Relaxed point defects in NaTlO2 (R-3m)

Each is one defect in a periodic cell, named by the atoms that it adds and removes. Nearby atoms may have rearranged, and its site needn't be the most stable one. Unless it was free, the lattice is the bulk crystal's, which may come from another functional.

One O vacancy (Na16O31Tl16, charge +2), relaxed in r2SCAN:
63
Lattice="6.7326 -3.8871 -5.4741 0 7.7741 -5.4741 6.7326 3.8871 5.4741" pbc="T T T"
O 6.735 2.024 -9.387
O 5.12 4.824 -9.388
O 8.352 4.825 -9.392
Na 3.362 1.946 -5.471
Na 6.742 1.807 -5.399
Na 4.929 4.927 -5.394
Na 8.538 4.931 -5.392
O 3.388 -0.006 -3.967
O 6.735 0.023 -4.01
O 10.08 -0.005 -3.967
O 1.689 2.939 -3.967
O 5.066 2.929 -4.023
O 8.402 2.927 -4.021
O 11.781 2.939 -3.967
O 3.384 5.823 -4.009
O 6.735 5.815 -4.018
O 10.086 5.824 -4.008
O 5.035 8.735 -3.966
O 8.435 8.734 -3.966
Tl 6.736 -1.834 -2.818
Tl 6.733 3.89 -2.757
Tl 1.778 6.755 -2.819
Tl 11.693 6.754 -2.819
Tl 3.354 -1.933 -2.729
Tl 5.04 1.001 -2.745
Tl 8.428 0.999 -2.743
Tl 0.001 3.875 -2.729
Tl 3.383 3.87 -2.741
Tl 10.085 3.869 -2.743
Tl 5.077 6.803 -2.743
Tl 8.391 6.803 -2.741
O 5.095 -1.028 -1.512
O 8.373 -1.029 -1.51
O 3.365 1.946 -1.492
O 6.733 1.932 -1.517
O 10.102 1.946 -1.492
O 1.652 4.934 -1.51
O 5.036 4.871 -1.516
O 8.429 4.869 -1.517
O 11.814 4.932 -1.512
O 3.293 7.773 -1.512
O 6.734 7.781 -1.492
O 10.177 7.77 -1.51
Na 3.378 0.014 -0.018
Na 6.733 0.009 0.002
Na 10.087 0.012 -0.019
Na 1.7 2.918 -0.016
Na 5.057 2.921 0
Na 8.411 2.921 0
Na 11.768 2.922 -0.018
Na 3.373 5.831 0.002
Na 6.733 5.826 -0.001
Na 5.056 8.736 -0.016
Na 8.41 8.738 -0.015
O 6.735 3.889 1.498
Tl 3.381 1.956 2.744
Tl 6.735 1.953 2.737
Tl 5.057 4.859 2.736
Tl 8.412 4.858 2.736
O 5.045 2.917 3.99
O 8.423 2.916 3.992
O 6.734 5.84 3.991
Na 6.734 3.897 5.448

One Na vacancy (Na15O32Tl16, charge -1), relaxed in r2SCAN:
63
Lattice="6.7326 -3.8871 -5.4741 0 7.7741 -5.4741 6.7326 3.8871 5.4741" pbc="T T T"
O 6.738 1.87 -9.408
O 4.995 4.89 -9.406
O 8.479 4.891 -9.406
O 6.735 3.887 -6.976
Na 6.734 1.939 -5.487
Na 1.661 4.909 -5.482
Na 5.049 4.859 -5.486
Na 8.422 4.86 -5.486
O 3.37 0.022 -3.994
O 6.736 0.002 -3.998
O 10.101 0.023 -3.994
O 1.707 2.899 -3.994
O 5.055 2.915 -3.98
O 8.416 2.915 -3.979
O 11.764 2.9 -3.993
O 3.372 5.826 -3.999
O 6.735 5.825 -3.98
O 10.1 5.826 -3.999
O 5.073 8.732 -3.995
O 8.399 8.732 -3.994
Tl 6.736 -1.958 -2.774
Tl 1.674 6.808 -2.776
Tl 11.798 6.807 -2.777
Tl 1.675 0.963 -2.709
Tl 5.047 0.962 -2.742
Tl 8.423 0.963 -2.74
Tl 11.795 0.963 -2.709
Tl 3.358 3.886 -2.741
Tl 6.735 3.886 -2.74
Tl 10.11 3.887 -2.741
Tl 5.047 6.809 -2.742
Tl 8.423 6.809 -2.742
Tl 6.735 9.729 -2.709
O 5.073 -0.962 -1.49
O 8.398 -0.961 -1.489
O 3.372 1.945 -1.484
O 6.734 1.946 -1.501
O 10.098 1.946 -1.483
O 1.705 4.872 -1.489
O 5.053 4.857 -1.501
O 8.414 4.858 -1.501
O 11.764 4.873 -1.49
O 10.103 7.749 -1.491
O 3.367 7.75 -1.49
O 6.734 7.77 -1.485
Na 3.306 -0.001 -0.007
Na 6.735 -0.002 -0.004
Na 10.166 -0.002 -0.005
Na 1.652 2.859 -0.006
Na 5.046 2.913 0.006
Na 8.421 2.913 0.006
Na 11.818 2.856 -0.005
Na 3.367 5.831 -0.004
Na 6.734 5.835 0.006
Na 10.102 5.829 -0.004
Na 5.085 8.8 -0.004
O 6.735 3.885 1.494
Tl 3.369 1.942 2.732
Tl 10.104 1.941 2.73
Tl 6.735 7.775 2.731
O 4.992 2.881 3.921
O 8.48 2.879 3.918
O 6.735 5.902 3.919

One Tl vacancy (Na16O32Tl15, charge -3), loosely relaxed in r2SCAN:
63
Lattice="6.7326 -3.8871 -5.4741 0 7.7741 -5.4741 6.7326 3.8871 5.4741" pbc="T T T"
O 6.734 1.963 -9.47
O 5.07 4.846 -9.47
O 8.398 4.846 -9.47
O 6.732 3.888 -6.963
Na 6.734 2.04 -5.351
Na 5.136 4.807 -5.347
Na 8.331 4.809 -5.348
O 4.887 2.82 -4.078
O 8.583 2.817 -4.08
O 6.734 6.019 -4.081
O 3.367 -0.02 -3.965
O 6.734 -0.032 -4.026
O 10.102 -0.022 -3.965
O 1.668 2.923 -3.965
O 11.801 2.922 -3.966
O 3.341 5.843 -4.026
O 10.127 5.842 -4.026
O 5.034 8.753 -3.965
O 8.434 8.752 -3.965
Tl 1.701 0.98 -2.75
Tl 11.765 0.981 -2.75
Tl 6.734 9.695 -2.751
Tl 6.733 -1.924 -2.731
Tl 5.109 1.07 -2.739
Tl 8.359 1.069 -2.74
Tl 3.48 3.887 -2.739
Tl 9.986 3.886 -2.74
Tl 5.107 6.702 -2.74
Tl 8.36 6.703 -2.74
Tl 1.701 6.791 -2.731
Tl 11.766 6.791 -2.731
O 5.035 -0.981 -1.515
O 8.432 -0.981 -1.515
O 3.34 1.929 -1.454
O 10.125 1.929 -1.454
O 11.799 4.85 -1.514
O 1.664 4.851 -1.513
O 3.364 7.792 -1.515
O 6.732 7.803 -1.455
O 10.102 7.792 -1.516
O 6.733 1.754 -1.398
O 4.885 4.954 -1.399
O 8.578 4.953 -1.401
Na 5.131 2.962 -0.128
Na 8.332 2.964 -0.131
Na 6.733 5.729 -0.132
Na 3.396 -0.003 -0.005
Na 6.733 -0.001 -0.003
Na 10.072 -0.002 -0.004
Na 1.697 2.938 -0.004
Na 11.767 2.939 -0.004
Na 3.368 5.83 -0.003
Na 10.099 5.829 -0.002
Na 5.035 8.718 -0.003
Na 8.433 8.718 -0.004
O 6.734 3.884 1.484
Tl 3.366 1.941 2.734
Tl 10.101 1.942 2.733
Tl 6.733 7.773 2.734
O 5.069 2.925 3.988
O 8.398 2.925 3.988
O 6.733 5.808 3.989
Na 6.733 3.885 5.469

One Tl vacancy (Na16O32Tl15, charge -2, atomic moments summing to 0.9 μB), relaxed in r2SCAN:
63
Lattice="6.7326 -3.8871 -5.4741 0 7.7741 -5.4741 6.7326 3.8871 5.4741" pbc="T T T"
O 6.734 1.957 -9.462
O 8.402 4.85 -9.463
O 5.065 4.85 -9.463
O 6.732 3.887 -6.966
Na 6.734 2.03 -5.367
Na 5.13 4.808 -5.358
Na 8.338 4.81 -5.359
O 4.898 2.822 -4.069
O 8.572 2.82 -4.072
O 6.734 6.006 -4.074
O 3.37 -0.015 -3.968
O 6.733 -0.02 -4.011
O 10.098 -0.017 -3.968
O 1.673 2.928 -3.964
O 11.797 2.927 -3.965
O 3.35 5.838 -4.012
O 10.118 5.839 -4.012
O 5.037 8.745 -3.968
O 8.43 8.746 -3.969
Tl 6.734 -1.928 -2.732
Tl 1.698 0.977 -2.747
Tl 11.768 0.976 -2.747
Tl 5.097 1.055 -2.742
Tl 8.371 1.055 -2.743
Tl 3.465 3.886 -2.738
Tl 10.003 3.885 -2.742
Tl 5.096 6.716 -2.736
Tl 8.37 6.718 -2.738
Tl 1.698 6.795 -2.734
Tl 11.769 6.795 -2.734
Tl 6.733 9.699 -2.749
O 5.037 -0.973 -1.511
O 8.429 -0.973 -1.511
O 3.349 1.933 -1.468
O 10.117 1.933 -1.468
O 1.67 4.845 -1.516
O 11.793 4.844 -1.516
O 3.368 7.788 -1.512
O 6.733 7.792 -1.469
O 10.097 7.787 -1.513
O 6.733 1.766 -1.405
O 4.895 4.95 -1.41
O 8.57 4.95 -1.412
Na 5.126 2.962 -0.119
Na 8.338 2.963 -0.123
Na 6.733 5.738 -0.119
Na 3.387 -0.002 -0.003
Na 6.733 -0.002 -0.002
Na 10.08 -0.001 -0.003
Na 1.694 2.931 -0.002
Na 11.772 2.931 -0.002
Na 3.368 5.829 -0.004
Na 10.099 5.83 -0.002
Na 5.039 8.727 -0.004
Na 8.428 8.727 -0.004
O 6.734 3.886 1.486
Tl 3.367 1.942 2.735
Tl 10.1 1.943 2.734
Tl 6.733 7.773 2.734
O 5.065 2.922 3.983
O 8.401 2.922 3.983
O 6.733 5.815 3.981
Na 6.733 3.886 5.471

One interstitial Na atom (Na17O32Tl16, charge +1), loosely relaxed in r2SCAN:
65
Lattice="6.7326 -3.8871 -5.4741 0 7.7741 -5.4741 6.7326 3.8871 5.4741" pbc="T T T"
Na 6.749 3.897 -10.931
O 6.748 1.958 -9.456
O 5.072 4.862 -9.457
O 8.475 4.893 -9.389
Tl 8.413 2.916 -8.194
Tl 6.732 5.829 -8.194
Tl 10.098 5.832 -7.86
O 6.74 3.893 -6.968
Na 8.059 -0.762 -5.559
Na 3.365 7.353 -5.561
Na 10.099 1.924 -5.458
Na 6.714 1.988 -5.49
Na 5.08 4.82 -5.49
Na 6.714 7.785 -5.456
Na 8.378 4.837 -5.415
O 3.366 -0.015 -4.006
O 6.721 0.005 -3.966
O 1.672 2.92 -4.006
O 5.061 2.92 -4.005
O 8.422 2.891 -3.982
O 11.776 2.891 -3.982
O 3.367 5.817 -3.967
O 6.717 5.845 -3.982
O 10.099 5.829 -3.983
O 8.394 8.749 -3.982
O 10.099 -0.073 -3.918
O 4.993 8.78 -3.913
Tl 5.056 0.967 -2.781
Tl 3.366 3.896 -2.781
Tl 6.742 3.892 -2.777
Tl 8.416 0.971 -2.72
Tl 11.78 0.971 -2.721
Tl 10.098 3.886 -2.742
Tl 5.051 6.803 -2.719
Tl 8.415 6.801 -2.743
Tl 11.782 6.801 -2.743
Tl 6.733 9.716 -2.719
O 3.365 1.946 -1.628
O 5.048 -0.973 -1.51
O 6.732 1.946 -1.51
O 10.098 1.933 -1.495
O 1.681 4.861 -1.509
O 5.05 4.861 -1.509
O 8.407 4.854 -1.505
O 11.789 4.854 -1.505
O 6.724 7.779 -1.493
O 10.098 7.784 -1.506
O 8.367 -0.943 -1.411
O 3.365 7.721 -1.412
Na 5.407 3.127 -0.085
Na 8.462 2.907 -0.017
Na 11.735 2.906 -0.017
Na 10.099 5.829 -0.013
Na 6.75 5.876 -0.016
Na 8.384 8.705 -0.015
Na 10.098 0.042 0.059
Na 5.085 8.724 0.06
Na 3.369 1.935 0.437
O 6.745 3.892 1.508
Tl 10.099 1.931 2.694
Tl 8.408 4.854 2.693
Tl 6.723 7.779 2.697
O 8.416 2.914 3.965
O 6.731 5.832 3.964
O 5.095 2.944 4.063

One interstitial Tl atom (Na16O32Tl17, charge +3), loosely relaxed in r2SCAN:
65
Lattice="6.7326 -3.8871 -5.4741 0 7.7741 -5.4741 6.7326 3.8871 5.4741" pbc="T T T"
O 6.764 1.948 -9.452
O 5.085 4.854 -9.452
O 8.479 4.874 -9.382
Tl 8.408 2.864 -8.167
Tl 6.702 5.82 -8.164
Tl 10.096 5.808 -7.566
O 6.764 3.887 -6.983
Na 7.833 -0.654 -5.608
Na 3.365 7.091 -5.61
Na 6.69 2.008 -5.483
Na 5.093 4.768 -5.484
Na 10.098 1.902 -5.443
Na 8.337 4.801 -5.364
Na 0.027 7.775 -5.441
Na 6.704 7.776 -5.441
Na 10.099 7.849 -5.365
O 3.366 0.002 -3.978
O 1.702 2.884 -3.975
O 5.03 2.885 -3.976
O 8.419 2.862 -3.977
O 11.779 2.862 -3.977
O 6.701 5.835 -3.978
O 10.099 5.813 -4.013
O 8.381 8.742 -3.977
O 10.099 -0.07 -3.914
O 6.734 -0.02 -3.909
O 3.366 5.81 -3.915
O 4.993 8.758 -3.911
Tl 5.082 0.933 -2.789
Tl 3.365 3.904 -2.789
Tl 6.744 3.877 -2.797
Tl 10.098 3.878 -2.753
Tl 8.42 6.781 -2.754
Tl 11.776 6.781 -2.753
Tl 8.393 0.979 -2.69
Tl 11.803 0.978 -2.69
Tl 5.056 6.752 -2.693
Tl 6.762 9.706 -2.69
O 3.365 1.916 -1.568
O 5.045 -0.979 -1.512
O 6.72 1.925 -1.512
O 10.098 1.897 -1.506
O 1.691 4.83 -1.511
O 5.038 4.831 -1.512
O 8.397 4.834 -1.515
O 11.797 4.835 -1.514
O 6.698 7.774 -1.508
O 10.097 7.775 -1.514
O 8.345 -0.944 -1.387
O 3.365 7.67 -1.387
Na 5.637 3.239 -0.136
Na 8.503 2.901 -0.01
Na 11.695 2.901 -0.01
Na 10.098 5.811 -0.033
Na 6.775 5.897 -0.009
Na 8.37 8.653 -0.01
Na 5.126 8.688 0.11
Tl 3.372 1.938 0.521
O 6.732 3.867 1.566
Tl 10.099 1.911 2.679
Tl 8.381 4.82 2.687
Tl 6.72 7.763 2.68
O 8.418 2.908 3.963
O 6.742 5.812 3.964
O 5.115 2.942 4.086

One interstitial Tl atom (Na16O32Tl17, charge +1), loosely relaxed in r2SCAN:
65
Lattice="6.7326 -3.8871 -5.4741 0 7.7741 -5.4741 6.7326 3.8871 5.4741" pbc="T T T"
Na 6.757 3.889 -10.912
O 6.736 1.94 -9.46
O 5.063 4.841 -9.462
O 8.376 4.82 -9.339
Tl 8.39 2.874 -8.155
Tl 6.698 5.805 -8.156
Tl 10.1 5.806 -7.606
O 6.723 3.865 -6.933
Na 7.845 -0.652 -5.608
Na 3.366 7.087 -5.611
Na 6.692 2.006 -5.479
Na 5.094 4.777 -5.479
Na 10.099 1.9 -5.439
Na 8.349 4.799 -5.376
Na 6.707 7.777 -5.438
Na 10.099 7.831 -5.384
O 3.366 -0.028 -4.015
O 1.668 2.908 -4.019
O 5.065 2.908 -4.018
O 8.424 2.882 -3.987
O 11.774 2.882 -3.987
O 6.728 5.828 -3.986
O 10.099 5.813 -4
O 8.4 8.728 -3.988
O 6.714 -0.006 -3.919
O 10.1 0.022 -3.877
O 3.366 5.793 -3.919
O 5.084 8.71 -3.864
Tl 5.072 0.945 -2.807
Tl 3.366 3.896 -2.811
Tl 6.751 3.879 -2.807
Tl 8.407 0.982 -2.683
Tl 11.79 0.983 -2.683
Tl 10.098 3.874 -2.742
Tl 5.074 6.761 -2.682
Tl 8.422 6.782 -2.739
Tl 11.774 6.782 -2.738
Tl 6.766 9.692 -2.683
O 3.366 1.934 -1.701
O 5.051 -0.997 -1.512
O 6.741 1.931 -1.508
O 10.099 1.931 -1.463
O 1.674 4.848 -1.514
O 5.058 4.847 -1.514
O 8.402 4.832 -1.499
O 11.794 4.832 -1.499
O 6.74 7.753 -1.46
O 10.097 7.776 -1.498
O 8.353 -0.954 -1.369
O 3.366 7.678 -1.366
Na 5.616 3.233 -0.132
Na 8.498 2.9 -0.005
Na 11.697 2.9 -0.005
Na 10.098 5.816 -0.023
Na 6.773 5.893 -0.005
Na 8.37 8.664 -0.005
Na 5.116 8.688 0.1
Tl 3.363 1.917 0.517
O 6.751 3.881 1.554
Tl 10.098 1.906 2.661
Tl 8.393 4.832 2.666
Tl 6.713 7.767 2.666
O 8.414 2.89 3.961
O 6.724 5.819 3.964
O 5.113 2.935 4.106

One interstitial Tl atom (Na16O32Tl17, charge +2, atomic moments summing to 0.8 μB), loosely relaxed in r2SCAN:
65
Lattice="6.7326 -3.8871 -5.4741 0 7.7741 -5.4741 6.7326 3.8871 5.4741" pbc="T T T"
Na 6.758 3.887 -10.915
O 6.751 1.946 -9.457
O 5.076 4.848 -9.458
O 8.443 4.854 -9.363
Tl 8.401 2.87 -8.162
Tl 6.702 5.813 -8.162
Tl 10.097 5.808 -7.584
O 6.743 3.877 -6.961
Na 7.837 -0.653 -5.608
Na 3.364 7.087 -5.605
Na 6.689 2.009 -5.482
Na 5.093 4.772 -5.481
Na 10.099 1.902 -5.442
Na 8.342 4.802 -5.369
Na 6.706 7.775 -5.441
Na 10.099 7.842 -5.374
O 3.366 -0.013 -3.996
O 1.686 2.896 -3.995
O 5.046 2.896 -3.996
O 8.422 2.871 -3.984
O 11.776 2.872 -3.983
O 6.713 5.833 -3.983
O 10.099 5.813 -4.007
O 8.39 8.736 -3.983
O 6.721 -0.012 -3.916
O 10.099 -0.033 -3.896
O 3.366 5.796 -3.915
O 5.028 8.736 -3.89
Tl 5.076 0.938 -2.795
Tl 3.365 3.898 -2.795
Tl 6.748 3.878 -2.805
Tl 8.4 0.98 -2.688
Tl 11.797 0.98 -2.688
Tl 10.098 3.877 -2.749
Tl 5.063 6.756 -2.687
Tl 8.422 6.781 -2.747
Tl 11.774 6.781 -2.747
Tl 6.762 9.699 -2.688
O 3.365 1.921 -1.619
O 5.047 -0.99 -1.51
O 6.733 1.928 -1.512
O 10.098 1.914 -1.486
O 1.681 4.84 -1.511
O 5.049 4.839 -1.511
O 8.399 4.832 -1.508
O 11.796 4.833 -1.508
O 6.72 7.764 -1.486
O 10.098 7.775 -1.506
O 8.347 -0.947 -1.379
O 3.365 7.675 -1.375
Na 5.634 3.236 -0.137
Na 8.503 2.901 -0.007
Na 11.694 2.902 -0.007
Na 10.097 5.813 -0.029
Na 6.775 5.897 -0.007
Na 8.371 8.658 -0.007
Na 5.121 8.689 0.105
Tl 3.371 1.931 0.52
O 6.744 3.874 1.559
Tl 10.098 1.907 2.672
Tl 8.386 4.825 2.679
Tl 6.716 7.766 2.672
O 8.415 2.897 3.964
O 6.731 5.816 3.964
O 5.114 2.939 4.095

O in place of one Na atom (Na15O33Tl16, charge +1), loosely relaxed in r2SCAN:
64
Lattice="6.7326 -3.8871 -5.4741 0 7.7741 -5.4741 6.7326 3.8871 5.4741" pbc="T T T"
O 4.929 4.933 -9.367
O 8.43 4.859 -9.428
Tl 10.053 5.794 -8.224
O 6.736 3.84 -7.06
Na 5.081 -1.036 -5.461
Na 6.728 1.943 -5.485
Na 11.677 4.682 -5.476
Na 5.039 4.863 -5.492
Na 8.401 4.856 -5.474
Na 6.737 7.769 -5.478
Na 10.113 7.791 -5.418
O 13.233 6.047 -4.427
O 6.773 -0.005 -4.002
O 3.366 0.079 -4.013
O 5.052 2.918 -3.987
O 8.432 2.879 -3.982
O 11.792 2.927 -3.98
O 1.637 2.971 -3.985
O 6.703 5.811 -3.983
O 10.071 5.81 -3.978
O 3.32 5.854 -3.989
O 8.385 8.7 -4.021
O 10.196 -0.032 -3.87
O 5.028 8.812 -3.884
Tl 6.72 -1.949 -2.791
Tl 3.36 3.886 -2.763
Tl 1.687 6.84 -2.782
Tl 11.708 6.841 -2.754
Tl 3.38 -1.927 -2.75
Tl 1.696 0.957 -2.704
Tl 5.051 0.97 -2.744
Tl 8.42 0.961 -2.717
Tl 11.815 0.991 -2.684
Tl 6.724 3.873 -2.74
Tl 10.088 3.882 -2.739
Tl 5.051 6.79 -2.737
Tl 8.404 6.786 -2.739
Tl 6.803 9.676 -2.722
O 1.612 4.922 -1.605
O 11.852 4.871 -1.592
O 8.491 -0.987 -1.499
O 5.127 -0.941 -1.485
O 6.735 1.944 -1.495
O 10.141 1.917 -1.488
O 3.349 1.975 -1.485
O 8.411 4.827 -1.495
O 5.014 4.858 -1.494
O 10.076 7.73 -1.46
O 3.376 7.79 -1.495
O 6.728 7.752 -1.499
O 5.368 10.622 -1.012
Na 8.417 8.776 -0.055
Na 3.306 -0.013 -0.03
Na 1.62 2.805 -0.009
Na 5.055 2.911 0.006
Na 8.424 2.908 0.007
Na 3.357 5.796 0.009
Na 6.738 5.82 -0.004
Na 10.093 5.834 -0.002
O 6.411 10.979 -0.008
O 6.688 3.862 1.582
Tl 6.726 7.718 2.742
O 8.556 2.852 3.871
O 6.738 5.841 3.941

O in place of one Na atom (Na15O33Tl16, charge +3), loosely relaxed in r2SCAN:
64
Lattice="6.7326 -3.8871 -5.4741 0 7.7741 -5.4741 6.7326 3.8871 5.4741" pbc="T T T"
O 6.734 1.955 -9.428
O 8.545 4.95 -9.372
O 6.7 3.932 -7.089
Na 4.968 -0.814 -5.479
Na 6.747 1.942 -5.474
Na 3.365 1.952 -5.476
Na 1.641 4.947 -5.473
Na 5.054 4.86 -5.475
Na 8.428 4.858 -5.475
Na 10.055 7.743 -5.509
Na 6.74 7.78 -5.464
O 3.406 -0.059 -3.983
O 6.748 -0.037 -3.967
O 10.064 0.005 -4.004
O 5.035 2.905 -3.98
O 8.431 2.929 -3.978
O 3.358 5.818 -3.983
O 6.739 5.84 -3.985
O 10.155 5.855 -3.974
O 8.499 8.759 -3.973
O 1.629 2.835 -3.874
O 11.857 2.91 -3.907
O 5.098 8.779 -3.946
Tl 5.066 0.984 -2.751
Tl 0.018 3.953 -2.788
Tl 1.694 6.806 -2.801
Tl 8.419 6.798 -2.755
Tl 6.826 -1.906 -2.717
Tl 1.746 0.92 -2.732
Tl 8.405 1.004 -2.746
Tl 3.384 3.886 -2.719
Tl 6.73 3.901 -2.741
Tl 10.092 3.892 -2.741
Tl 11.811 6.733 -2.732
Tl 5.064 6.794 -2.728
Tl 3.392 9.705 -2.723
Tl 6.753 9.712 -2.672
Tl 10.049 9.734 -2.691
O 5.06 -1.056 -1.608
O 10.198 7.789 -1.59
O 8.45 -0.945 -1.485
O 3.337 1.903 -1.498
O 6.731 1.932 -1.502
O 10.152 1.907 -1.527
O 1.649 4.802 -1.507
O 11.819 4.796 -1.496
O 5.055 4.852 -1.487
O 8.441 4.868 -1.498
O 3.358 7.749 -1.507
O 6.766 7.786 -1.486
O 13.272 1.562 -0.942
O 13.01 0.514 -0.085
Na 3.314 0.015 0.022
Na 1.733 2.927 0.036
Na 5.051 2.905 -0.009
Na 8.417 2.909 -0.004
Na 6.738 5.832 -0.003
Na 3.358 5.853 -0.031
Na 5.082 8.8 -0.003
O 12.149 0.926 0.906
O 6.713 3.948 1.625
Tl 4.97 4.832 2.656
O 4.924 2.887 3.939
O 8.426 2.927 3.952

O in place of one Na atom (Na15O33Tl16, charge -1), loosely relaxed in r2SCAN:
64
Lattice="6.7326 -3.8871 -5.4741 0 7.7741 -5.4741 6.7326 3.8871 5.4741" pbc="T T T"
O 4.999 4.893 -9.404
O 8.464 4.859 -9.432
O 6.78 1.828 -9.348
Tl 6.763 -0.005 -8.169
Tl 3.433 5.83 -8.194
O 6.747 3.887 -6.978
Na 3.385 1.943 -5.463
Na 6.734 1.944 -5.481
Na 10.094 1.944 -5.477
Na 1.66 4.918 -5.462
Na 5.065 4.852 -5.486
Na 8.427 4.874 -5.49
Na 3.351 7.768 -5.467
Na 6.732 7.776 -5.468
O 3.384 0.029 -3.988
O 6.743 0.006 -4.002
O 10.097 0.015 -4.007
O 1.726 2.883 -3.959
O 5.067 2.92 -3.972
O 8.418 2.923 -3.983
O 11.767 2.925 -4.007
O 3.407 5.832 -3.976
O 6.748 5.827 -3.978
O 10.091 5.821 -3.983
O 8.41 8.732 -3.981
O 5.107 8.784 -3.92
Tl 6.741 -1.959 -2.779
Tl 11.784 1.045 -2.771
Tl 1.69 6.792 -2.755
Tl 11.822 6.797 -2.802
Tl 1.695 0.95 -2.665
Tl 5.06 0.966 -2.735
Tl 8.421 0.973 -2.737
Tl 3.377 3.882 -2.72
Tl 6.742 3.887 -2.731
Tl 10.102 3.904 -2.719
Tl 5.074 6.8 -2.719
Tl 8.444 6.786 -2.708
Tl 6.843 9.692 -2.684
O 1.892 -1.007 -1.532
O 8.381 -0.961 -1.507
O 5.124 -0.948 -1.467
O 3.396 1.949 -1.457
O 6.738 1.952 -1.483
O 10.069 1.997 -1.491
O 8.408 4.845 -1.466
O 1.738 4.87 -1.451
O 5.068 4.852 -1.475
O 11.77 4.875 -1.482
O 6.773 7.689 -1.472
O 10.134 7.733 -1.488
O 3.384 7.771 -1.492
O 11.309 -0.695 -1.428
O 5.87 10.522 -0.89
Na 11.816 2.842 -0.005
Na 1.657 2.859 0.001
Na 5.065 2.919 0.021
Na 8.425 2.94 0.021
Na 6.771 5.825 0.03
Na 9.998 0.091 0.113
Na 5.069 8.668 0.062
O 6.728 3.868 1.547
Tl 3.328 1.921 2.686
O 6.73 5.896 3.922

O in place of one Na atom (Na15O33Tl16, charge -3), loosely relaxed in r2SCAN:
64
Lattice="6.7326 -3.8871 -5.4741 0 7.7741 -5.4741 6.7326 3.8871 5.4741" pbc="T T T"
O 6.67 3.829 -9.649
Tl 6.746 -0.1 -8.106
Tl 3.288 5.895 -8.108
Tl 10.161 5.865 -8.123
O 6.753 3.906 -6.908
Na 6.743 1.986 -5.56
Na 5.085 4.856 -5.558
Na 8.406 4.854 -5.563
Na 3.398 1.965 -5.529
O 6.731 0.021 -4.063
O 3.38 5.825 -4.065
O 10.1 5.835 -4.055
O 3.334 0.129 -4.011
O 10.128 0.096 -4.007
O 1.781 2.817 -4.012
O 11.705 2.822 -4.001
O 5.065 2.932 -3.996
O 8.408 2.926 -3.995
O 6.73 5.827 -3.99
O 5.153 8.723 -4.005
O 8.306 8.724 -4.009
Tl 6.723 -2.052 -2.981
Tl 1.593 6.836 -2.978
Tl 11.872 6.855 -2.935
Tl 8.413 0.95 -2.765
Tl 5.055 0.957 -2.765
Tl 3.351 3.909 -2.764
Tl 6.734 3.891 -2.759
Tl 10.118 3.898 -2.779
Tl 5.02 6.811 -2.759
Tl 8.432 6.814 -2.775
Tl 1.69 0.982 -2.716
Tl 11.77 0.972 -2.718
Tl 6.727 9.711 -2.728
O 5.109 -0.917 -1.498
O 8.356 -0.929 -1.51
O 3.392 1.964 -1.48
O 6.738 1.963 -1.516
O 10.073 1.965 -1.484
O 1.755 4.891 -1.494
O 5.068 4.855 -1.511
O 8.408 4.859 -1.525
O 11.718 4.918 -1.523
O 3.367 7.703 -1.508
O 10.113 7.697 -1.521
O 6.735 7.755 -1.484
Na 6.735 -0.034 -0.051
Na 3.338 5.851 -0.05
Na 3.406 0.064 0.006
Na 10.099 0.066 0.001
Na 1.749 2.921 0.005
Na 5.043 2.911 0.006
Na 8.446 2.918 0.016
Na 11.716 2.948 -0.012
Na 6.735 5.852 0.013
Na 5.111 8.742 0.001
Na 8.414 8.669 -0.019
O 2.082 1.209 1.477
O 11.36 1.281 1.471
O 6.734 3.886 1.523
O 6.791 9.173 1.465
O 5.006 2.894 3.96
O 8.451 2.9 3.975
O 6.727 5.875 3.982

O in place of one Na atom (Na15O33Tl16, charge +2, atomic moments summing to 0.9 μB), loosely relaxed in r2SCAN:
64
Lattice="6.7326 -3.8871 -5.4741 0 7.7741 -5.4741 6.7326 3.8871 5.4741" pbc="T T T"
O 6.73 1.949 -9.427
O 8.508 4.935 -9.372
O 6.687 3.923 -7.074
O 6.568 -2.285 -6.389
Na 4.966 -0.814 -5.481
Na 3.366 1.95 -5.477
Na 6.747 1.939 -5.472
Na 5.05 4.86 -5.477
Na 8.431 4.856 -5.475
Na 1.633 4.958 -5.479
O 3.409 -0.054 -3.996
O 6.735 -0.025 -3.971
O 10.063 0.021 -4.036
O 5.029 2.907 -3.987
O 8.429 2.931 -3.976
O 3.349 5.804 -3.998
O 6.741 5.826 -3.985
O 10.161 5.848 -3.973
O 5.123 8.731 -3.979
O 8.512 8.754 -3.971
O 1.631 2.839 -3.885
O 11.873 2.885 -3.884
Tl 11.689 0.915 -2.806
Tl 5.068 0.98 -2.754
Tl 0.014 3.956 -2.787
Tl 1.694 6.815 -2.8
Tl 8.417 6.798 -2.759
Tl 6.843 -1.889 -2.69
Tl 1.741 0.911 -2.748
Tl 8.412 0.985 -2.739
Tl 3.383 3.891 -2.72
Tl 6.73 3.899 -2.739
Tl 10.094 3.884 -2.731
Tl 11.814 6.728 -2.729
Tl 5.058 6.794 -2.736
Tl 3.384 9.697 -2.737
Tl 6.73 9.724 -2.677
Tl 10.041 9.744 -2.696
O 5.046 -1.062 -1.61
O 10.199 7.789 -1.593
O 3.33 1.905 -1.508
O 6.72 1.947 -1.502
O 10.134 1.933 -1.516
O 1.637 4.786 -1.51
O 11.816 4.799 -1.486
O 5.057 4.854 -1.489
O 8.442 4.879 -1.493
O 3.356 7.71 -1.493
O 6.773 7.786 -1.482
O 8.42 -0.921 -1.446
Na 10.085 -0.042 -0.059
Na 3.31 0.02 0.02
Na 6.746 0.013 0.016
O 13.09 0.581 -0.024
Na 1.728 2.918 0.048
Na 5.045 2.902 -0.005
Na 8.417 2.903 -0.004
Na 3.353 5.83 -0.017
Na 6.736 5.835 -0.002
Na 5.071 8.81 -0.022
O 12.148 0.946 0.909
O 6.733 3.95 1.596
O 4.948 2.886 3.897
O 8.425 2.931 3.949
